Relaxed surfaces of Si2As4Se (Pnma)

Miller indices refer to the conventional cell with roughly a = 15.5 Å, b = 7.1 Å, c = 6.0 Å. A slab's termination, or an adsorbate's site, needn't be the most stable one. Unless it was free, the lattice is the bulk crystal's, which may come from another functional.

A (100) slab (16 As, 4 Se and 8 Si atoms), relaxed in r2SCAN+rVV10:
28
Lattice="6.1293 0 0 0 7.2818 0 0 0 26.7194" pbc="T T F"
As 1.998 5.461 6.888
As 5.624 5.461 6.947
Se 1.965 1.82 7.024
As 5.077 0.237 8.156
As 5.077 3.404 8.156
Si 2.694 0.008 8.266
Si 2.694 3.633 8.266
Si 5.762 3.646 10.403
Si 5.762 7.276 10.403
As 2.012 3.879 10.515
As 2.012 7.043 10.515
Se 5.014 5.461 11.626
As 2.567 1.82 11.721
As 5.07 1.82 11.791
As 1.06 5.461 14.929
As 3.563 5.461 14.999
Se 1.115 1.82 15.094
As 4.117 0.239 16.204
As 4.117 3.402 16.204
Si 0.367 0.006 16.317
Si 0.367 3.635 16.317
Si 3.435 3.649 18.453
Si 3.435 7.274 18.453
As 1.053 3.878 18.563
As 1.053 7.045 18.563
Se 4.164 5.461 19.695
As 0.506 1.82 19.772
As 4.131 1.82 19.831
